Relaxed point defects in NbCu3Se4 (P-43m)

Each is one defect in a periodic cell, named by the atoms that it adds and removes. Nearby atoms may have rearranged, and its site needn't be the most stable one. Unless it was free, the lattice is the bulk crystal's, which may come from another functional.

One interstitial H atom (Cu18HNb6Se24, charge +1), loosely relaxed in r2SCAN+rVV10:
49
Lattice="-5.6115 -5.6115 5.6115 -5.6115 5.6115 5.6115 -5.6115 0 -11.223" pbc="T T T"
Cu -5.624 -0.097 -8.396
Se -7.032 1.386 -7.052
Cu -8.42 -0.024 -5.616
Nb -5.623 -0.025 -5.601
Cu -2.826 -0.003 -5.609
Cu -11.244 2.799 -5.589
Se -7.052 -1.44 -4.188
Se -9.802 1.406 -4.198
Se -4.212 1.405 -4.19
Se -9.939 -4.076 -4.064
Cu -11.206 -0.041 -2.821
Cu -5.643 -0.006 -2.805
Se -12.636 1.398 -1.462
Se -7.052 -4.197 -1.417
Se -9.794 -1.424 -1.419
Se -4.212 -1.421 -1.428
Se -7.047 1.422 -1.417
Se -9.805 4.157 -1.406
Cu -13.987 -0.092 -0.1
Cu -11.223 -2.827 -0.026
Cu -5.62 -2.809 0.014
Nb -11.222 -0.017 -0.001
Cu -8.432 0.007 0.002
Nb -5.631 -0.003 0.001
Cu -2.829 -0.006 -0.016
Nb -0.049 0.001 0.003
Cu -11.242 2.78 0.005
Cu -5.61 2.803 0.008
H -14.075 1.127 1.08
Se -12.659 -1.457 1.405
Se -7.051 -1.417 1.424
Se -1.45 -1.427 1.409
Se -9.823 1.4 1.43
Se -4.195 1.414 1.417
Se -7.045 4.192 1.425
Cu -11.262 -0.013 2.801
Cu -5.629 0.006 2.796
Se -7.054 -4.205 4.179
Se -9.821 -1.42 4.177
Se -4.196 -1.41 4.159
Se -7.042 1.423 4.187
Se -4.247 4.199 4.195
Cu -5.625 -2.791 5.532
Nb -11.239 -0.008 5.608
Cu -8.43 -0.009 5.59
Nb -5.62 0.002 5.598
Se -7.034 -1.437 7.006
Se -9.804 1.41 7.024
Cu -11.239 0.015 8.407

One interstitial H atom (Cu18HNb6Se24, charge -1), loosely relaxed in r2SCAN+rVV10:
49
Lattice="-5.6115 -5.6115 5.6115 -5.6115 5.6115 5.6115 -5.6115 0 -11.223" pbc="T T T"
Cu -5.581 0.029 -8.439
Se -9.793 -1.413 -7.029
Se -7.02 1.422 -7.037
Cu -11.178 -2.818 -5.593
Nb -11.217 -0.005 -5.599
Cu -8.405 0.01 -5.607
Nb -5.605 0.001 -5.616
Se -9.729 -4.262 -4.266
Se -12.611 -1.425 -4.171
Se -7.019 -1.411 -4.194
Se -9.793 1.444 -4.213
Cu -5.63 0.016 -2.802
Cu -11.208 0.071 -2.81
Se -12.621 1.593 -1.48
Se -7.009 -4.166 -1.433
Se -9.795 -1.399 -1.424
Se -4.209 -1.395 -1.404
Se -7.059 1.421 -1.402
Se -9.787 4.222 -1.439
H -12.616 -1.04 -1.021
Cu -14.059 -0.211 -0.209
Cu -8.42 -5.57 -0.049
Cu -11.244 -2.802 0.038
Cu -5.614 -2.799 0.023
Nb -11.372 -0.047 -0.048
Cu -8.512 0.025 0.034
Nb -5.649 0.006 0.015
Cu -2.824 0.023 0.009
Cu -11.174 2.778 -0.014
Cu -5.619 2.812 0.013
Se -9.796 -4.194 1.425
Se -7.059 -1.416 1.429
Se -1.43 -1.395 1.428
Se -4.215 1.42 1.438
Se -7.077 4.209 1.385
Se -9.777 1.478 1.467
Se -12.64 -1.454 1.594
Cu -11.184 0.024 2.764
Cu -5.627 -0.021 2.815
Se -4.328 4.124 4.093
Se -7.048 -4.164 4.212
Se -9.801 -1.418 4.207
Se -7.062 1.382 4.206
Nb -11.23 0.008 5.601
Cu -8.421 -0.041 5.639
Cu -5.67 2.795 5.618
Nb -5.615 5.597 5.587
Se -9.815 1.407 7.047
Cu -11.321 0.02 8.394
